Relaxed crystal structures

Ni2Bi (I4/mmm), relaxed in r2SCAN+rVV10:
{"group": "I4/mmm", "cell": {"a": 3.429, "c": 7.73}, "sites": [["Ni", "4e", 0, 0, 0.3291], ["Bi", "2a", 0, 0, 0]]}

Ni2Bi (Pnma), relaxed in r2SCAN+rVV10:
{"group": "Pnma", "cell": {"a": 5.22, "b": 4.167, "c": 8.365}, "sites": [["Ni", "4c", 0.8657, 0.25, 0.0123], ["Ni", "4c", 0.7239, 0.25, 0.6899], ["Bi", "4c", 0.3667, 0.25, 0.1315]]}

Ni2Bi (Cmcm), relaxed in r2SCAN+rVV10:
{"group": "Cmcm", "cell": {"a": 3.462, "b": 17.401, "c": 3.527}, "sites": [["Ni", "4c", 0, 0.0495, 0.25], ["Ni", "4c", 0, 0.4516, 0.25], ["Bi", "4c", 0, 0.8379, 0.25]]}

Ni2Bi (Pmma), relaxed in r2SCAN+rVV10:
{"group": "Pmma", "cell": {"a": 4.827, "b": 34.346, "c": 4.872}, "sites": [["Ni", "2e", 0.25, 0, 0.2501], ["Ni", "2e", 0.25, 0, 0.75], ["Ni", "4g", 0, 0.0512, 0], ["Ni", "4h", 0, 0.0512, 0.5], ["Ni", "4k", 0.25, 0.1023, 0.2493], ["Ni", "4k", 0.25, 0.102, 0.7501], ["Ni", "4g", 0, 0.153, 0], ["Ni", "4h", 0, 0.1526, 0.5], ["Bi", "4k", 0.25, 0.2123, 0.2545], ["Bi", "4k", 0.25, 0.3155, 0.1999], ["Bi", "4k", 0.25, 0.4058, 0.2965], ["Bi", "2f", 0.25, 0.5, 0.1978]]}

Ni2Bi (Pmma), relaxed in r2SCAN+rVV10:
{"group": "Pmma", "cell": {"a": 4.819, "b": 54.215, "c": 4.869}, "sites": [["Ni", "2e", 0.25, 0, 0.25], ["Ni", "2e", 0.25, 0, 0.75], ["Ni", "4g", 0, 0.0323, 0], ["Ni", "4h", 0, 0.0323, 0.5], ["Ni", "4k", 0.25, 0.0647, 0.25], ["Ni", "4k", 0.25, 0.0648, 0.7499], ["Ni", "4g", 0, 0.0971, 0], ["Ni", "4h", 0, 0.0971, 0.5], ["Ni", "4k", 0.25, 0.1295, 0.2494], ["Ni", "4k", 0.25, 0.1293, 0.7502], ["Ni", "4g", 0, 0.1617, 0], ["Ni", "4h", 0, 0.1615, 0.5], ["Bi", "4k", 0.25, 0.1992, 0.2544], ["Bi", "4k", 0.25, 0.2651, 0.2007], ["Bi", "4k", 0.25, 0.3219, 0.2969], ["Bi", "4k", 0.25, 0.3825, 0.1989], ["Bi", "4k", 0.25, 0.4408, 0.2984], ["Bi", "2f", 0.25, 0.5, 0.1991]]}

Ni2Bi (C2/m), relaxed in r2SCAN+rVV10:
{"group": "C2/m", "cell": {"a": 12.739, "b": 3.501, "c": 36.784, "beta": 92.48}, "sites": [["Ni", "4i", 0.003, 0, 0.1355], ["Ni", "4i", 0.0474, 0, 0.9287], ["Ni", "4i", 0.0955, 0, 0.9934], ["Ni", "4i", 0.0988, 0, 0.4938], ["Ni", "4i", 0.1435, 0, 0.058], ["Ni", "4i", 0.1878, 0, 0.8488], ["Ni", "4i", 0.1936, 0, 0.1221], ["Ni", "4i", 0.2359, 0, 0.9154], ["Ni", "4i", 0.2488, 0, 0.3329], ["Ni", "4i", 0.2856, 0, 0.9806], ["Ni", "4i", 0.3338, 0, 0.0456], ["Ni", "4i", 0.3797, 0, 0.8417], ["Ni", "4i", 0.3823, 0, 0.1111], ["Ni", "4i", 0.4276, 0, 0.9042], ["Ni", "4i", 0.4462, 0, 0.321], ["Ni", "4i", 0.4765, 0, 0.968], ["Bi", "4i", 0.0726, 0, 0.287], ["Bi", "4i", 0.1219, 0, 0.6286], ["Bi", "4i", 0.1826, 0, 0.7178], ["Bi", "4i", 0.1997, 0, 0.2015], ["Bi", "4i", 0.2751, 0, 0.5399], ["Bi", "4i", 0.3773, 0, 0.6334], ["Bi", "4i", 0.4429, 0, 0.1898], ["Bi", "4i", 0.4693, 0, 0.4555]]}
